Relaxed structures: Fm-3m NbN(100) on I4/mmm SnF4(001)

8 cells of NbN(100) on 5 of SnF4(001), with [010] along [120]; the film is strained by +3.2% and +3.2% in the plane and −0.9% along its normal. The learned potential PET-MAD placed the film on the substrate, for up to three pairs of terminations. DFT then relaxed up to 6 Å on each side of the interface, with the rest of the substrate held and the rest of the film rigid, and the same atoms of each slab alone.

The interface (100 F, 48 N, 48 Nb and 25 Sn atoms), relaxed in r2SCAN+rVV10:
221
Lattice="4.0647 8.1294 0 -8.1294 4.0647 0 0 0 46.08" pbc="T T F"
F -4.076 4.065 6.901
F -0.011 4.065 6.901
F -4.076 8.13 6.901
F -0.011 8.13 6.901
F 4.053 8.13 6.901
F -0.002 2.03 8.763
F -6.101 4.061 8.764
Sn -4.068 4.061 8.778
F -2.037 4.061 8.764
Sn -0.004 4.061 8.778
F 2.028 4.061 8.764
F -4.066 6.095 8.763
F -0.002 6.095 8.763
Sn -4.068 8.126 8.778
F -2.037 8.126 8.764
Sn -0.004 8.126 8.778
F 2.028 8.126 8.764
Sn 4.061 8.126 8.778
F -4.066 10.159 8.763
F -0.002 10.159 8.763
F -0.004 0.003 10.668
F -4.069 4.067 10.668
F -0.004 4.067 10.668
F -4.069 8.132 10.668
F -0.004 8.132 10.668
F -2.034 2.034 10.801
F -6.099 6.099 10.801
F -2.034 6.099 10.801
F 2.03 6.099 10.801
F -2.034 10.163 10.801
F -4.065 2.032 12.693
Sn -2.032 2.032 12.693
F 0 2.032 12.693
F -6.097 4.065 12.693
F -2.032 4.065 12.693
F 2.032 4.065 12.693
Sn -6.097 6.097 12.693
F -4.065 6.097 12.693
Sn -2.032 6.097 12.693
F 0 6.097 12.693
Sn 2.032 6.097 12.693
F -2.032 8.129 12.693
F 2.032 8.129 12.693
F -4.065 10.162 12.693
Sn -2.032 10.162 12.693
F 0 0 14.596
F -2.032 2.032 14.593
F -4.065 4.065 14.596
F 0 4.065 14.596
F -6.097 6.097 14.593
F -2.032 6.097 14.593
F 2.032 6.097 14.593
F -4.065 8.129 14.596
F 0 8.129 14.596
F -2.032 10.162 14.593
Sn 0 0 16.496
F -4.065 2.032 16.496
F 0 2.032 16.496
F -6.097 4.065 16.496
Sn -4.065 4.065 16.496
F -2.032 4.065 16.496
Sn 0 4.065 16.496
F 2.032 4.065 16.496
F -4.065 6.097 16.496
F 0 6.097 16.496
Sn -4.065 8.129 16.496
F -2.032 8.129 16.496
Sn 0 8.129 16.496
F 2.032 8.129 16.496
F -4.065 10.162 16.496
F 0 0 18.396
F -2.032 2.032 18.399
F -4.065 4.065 18.396
F 0 4.065 18.396
F -6.097 6.097 18.399
F -2.032 6.097 18.399
F 2.032 6.097 18.399
F -4.065 8.129 18.396
F 0 8.129 18.396
F -2.032 10.162 18.399
F -4.065 2.032 20.299
Sn -2.032 2.032 20.299
F 0 2.032 20.299
F -6.097 4.065 20.299
F -2.032 4.065 20.299
F 2.032 4.065 20.299
Sn -6.097 6.097 20.299
F -4.065 6.097 20.299
Sn -2.032 6.097 20.299
F 0 6.097 20.299
Sn 2.032 6.097 20.299
F -2.032 8.129 20.299
F 2.032 8.129 20.299
F -4.065 10.162 20.299
Sn -2.032 10.162 20.299
F -4.16 11.997 22.009
F -0.129 4.197 22.059
F -1.984 2.047 22.193
F -3.697 4.189 22.245
F 2.027 5.886 22.224
F -6.282 6.077 22.194
F -2.005 6.217 22.19
F 0.3 8.107 22.209
F -2.057 10.256 22.198
F -4.343 7.487 23.036
Sn 0.784 4.27 23.774
Sn -7.608 3.885 23.89
F -1.633 8.368 23.932
F -3.905 2.16 24.053
Sn -3.418 4.143 24.127
Sn 0.411 8.277 24.102
F 2.355 8.197 24.239
F -1.516 3.771 24.428
F -5.196 4.858 24.367
F 0.064 6.349 24.391
F -4.075 9.726 24.412
Sn -3.456 7.9 24.665
F -2.767 5.993 24.769
F -4.844 7.307 25.986
F 0.187 1.803 26.1
F -3.676 3.75 26.09
F 0.575 8.704 26.057
F 2.063 6.076 26.23
F -2.238 8.111 26.235
F -2.674 10.881 26.287
N -1.829 2.826 27.947
N 1.001 3.984 27.907
Nb 0.188 2.073 28.029
N -6.018 4.936 28.122
Nb 2.17 5.671 28.105
N -3.026 5.927 28.064
Nb -3.711 3.877 28.198
N -0.098 6.922 28.225
Nb -5.158 6.972 28.196
N 3.293 7.965 28.198
N -4.061 8.941 28.249
Nb 1.078 9.16 28.188
Nb -2.963 11.283 28.151
Nb -1.068 4.886 28.274
Nb -2.03 7.763 28.298
N -0.773 10.005 28.268
N 0.049 1.915 30.214
Nb -2.058 2.822 30.184
Nb 1.23 3.866 30.173
N 2.08 5.997 30.216
N 1.137 8.843 30.233
N -2.9 10.922 30.208
N -4.006 4.025 30.295
N -0.856 4.775 30.291
Nb -6.127 4.896 30.338
Nb -2.815 5.972 30.282
N -4.917 6.851 30.289
N -1.972 8.116 30.314
Nb -0.094 6.896 30.388
Nb 3.309 7.997 30.381
Nb -4.131 8.935 30.443
Nb -0.733 10.068 30.422
N -1.858 2.914 32.436
N 1.016 3.873 32.416
Nb 2.225 5.779 32.415
Nb -1.805 7.82 32.414
Nb 0.994 9.148 32.42
Nb -3.025 11.212 32.355
Nb 0.141 1.705 32.47
Nb -3.955 3.722 32.462
N -5.863 4.993 32.491
Nb -0.947 5.107 32.466
N -3.056 5.933 32.477
N 0.303 6.985 32.514
Nb -5.007 7.179 32.472
N 2.971 7.946 32.511
N -3.769 9.058 32.542
N -1.128 9.987 32.527
N 0.091 1.881 34.611
Nb -1.942 2.898 34.611
N -3.974 3.914 34.611
Nb 1.107 3.914 34.611
Nb -6.007 4.93 34.611
N -0.926 4.93 34.611
Nb -2.958 5.946 34.611
N 2.123 5.946 34.611
N -4.99 6.962 34.611
Nb 0.091 6.962 34.611
N -1.942 7.978 34.611
Nb 3.139 7.978 34.611
Nb -3.974 8.995 34.611
N 1.107 8.995 34.611
Nb -0.926 10.011 34.611
N -2.958 11.027 34.611
N -1.933 2.909 36.754
N 1.116 3.925 36.754
N -5.998 4.941 36.754
N -2.949 5.958 36.754
N 0.099 6.974 36.754
N 3.148 7.99 36.754
N -3.965 9.006 36.754
N -0.917 10.022 36.754
Nb 0.1 1.89 36.899
Nb -3.964 3.923 36.899
Nb -0.916 4.939 36.899
Nb 2.133 5.955 36.899
Nb -4.98 6.971 36.899
Nb -1.932 7.987 36.899
Nb 1.117 9.004 36.899
Nb -2.948 11.036 36.899
Nb -1.935 2.904 38.813
Nb 1.114 3.92 38.813
Nb -5.999 4.936 38.813
Nb -2.951 5.953 38.813
Nb 0.098 6.969 38.813
Nb 3.146 7.985 38.813
Nb -3.967 9.001 38.813
Nb -0.918 10.017 38.813
N 0.102 1.89 39.072
N -3.963 3.922 39.072
N -0.915 4.939 39.072
N 2.134 5.955 39.072
N -4.979 6.971 39.072
N -1.931 7.987 39.072
N 1.118 9.003 39.072
N -2.947 11.036 39.072

The strained slab of Fm-3m NbN(100) alone (48 N and 48 Nb atoms), relaxed in r2SCAN+rVV10:
96
Lattice="4.0647 8.1294 0 -8.1294 4.0647 0 0 0 25.6" pbc="T T F"
N -2.743 5.934 7.157
N 0.2 7.024 7.195
N 3.342 7.942 7.153
N -3.893 9.002 7.192
N -1.791 2.824 7.374
N 1.196 4.008 7.396
N -5.807 4.987 7.362
N -0.879 10.016 7.392
Nb -0.673 5.088 7.535
Nb 2.208 6.065 7.525
Nb -4.681 6.955 7.529
Nb -1.924 7.973 7.525
Nb 1.366 8.88 7.527
Nb -2.868 10.865 7.535
Nb 0.098 1.772 7.553
Nb -3.837 4.107 7.555
N -0.942 4.87 9.549
Nb -2.94 5.907 9.468
N 2.417 6.018 9.538
Nb 0.269 6.827 9.485
N -4.903 7.136 9.54
N -1.756 7.834 9.54
Nb 3.248 8.121 9.466
N 1.086 8.951 9.537
Nb -3.693 9.062 9.485
N 0.383 1.968 9.563
Nb -1.76 2.734 9.632
N -3.799 3.76 9.566
Nb 1.183 4.116 9.617
Nb -5.707 5.008 9.625
Nb -0.973 9.963 9.613
N -2.856 11.205 9.55
Nb 0.004 1.843 11.704
N -1.881 3.123 11.745
N 1.284 3.735 11.739
Nb -3.924 4.145 11.706
N -6.083 4.877 11.741
Nb -0.598 5.004 11.707
Nb 2.075 5.868 11.694
N -2.688 6.035 11.658
Nb -4.826 6.766 11.694
N 0.204 7.129 11.672
N 3.297 7.846 11.658
Nb -1.842 8.199 11.697
N -3.974 8.937 11.671
Nb 1.422 9.113 11.693
N -0.61 10.11 11.737
Nb -2.752 10.848 11.707
N 0.217 1.895 13.846
Nb -1.815 2.911 13.846
N -3.848 3.927 13.846
Nb 1.233 3.927 13.846
Nb -5.88 4.943 13.846
N -0.799 4.943 13.846
Nb -2.831 5.96 13.846
N 2.249 5.96 13.846
N -4.864 6.976 13.846
Nb 0.217 6.976 13.846
N -1.815 7.992 13.846
Nb 3.266 7.992 13.846
Nb -3.848 9.008 13.846
N 1.233 9.008 13.846
Nb -0.799 10.024 13.846
N -2.831 11.04 13.846
N -1.806 2.922 15.99
N 1.242 3.939 15.99
N -5.871 4.955 15.99
N -2.823 5.971 15.99
N 0.226 6.987 15.99
N 3.274 8.003 15.99
N -3.839 9.02 15.99
N -0.79 10.036 15.99
Nb 0.227 1.904 16.135
Nb -3.838 3.936 16.135
Nb -0.789 4.952 16.135
Nb 2.259 5.968 16.135
Nb -4.854 6.985 16.135
Nb -1.805 8.001 16.135
Nb 1.243 9.017 16.135
Nb -2.821 11.049 16.135
Nb -1.808 2.918 18.049
Nb 1.241 3.934 18.049
Nb -5.873 4.95 18.049
Nb -2.824 5.966 18.049
Nb 0.224 6.982 18.049
Nb 3.273 7.998 18.049
Nb -3.84 9.015 18.049
Nb -0.792 10.031 18.049
N 0.228 1.903 18.308
N -3.837 3.936 18.308
N -0.788 4.952 18.308
N 2.26 5.968 18.308
N -4.853 6.984 18.308
N -1.804 8.001 18.308
N 1.244 9.017 18.308
N -2.82 11.049 18.308
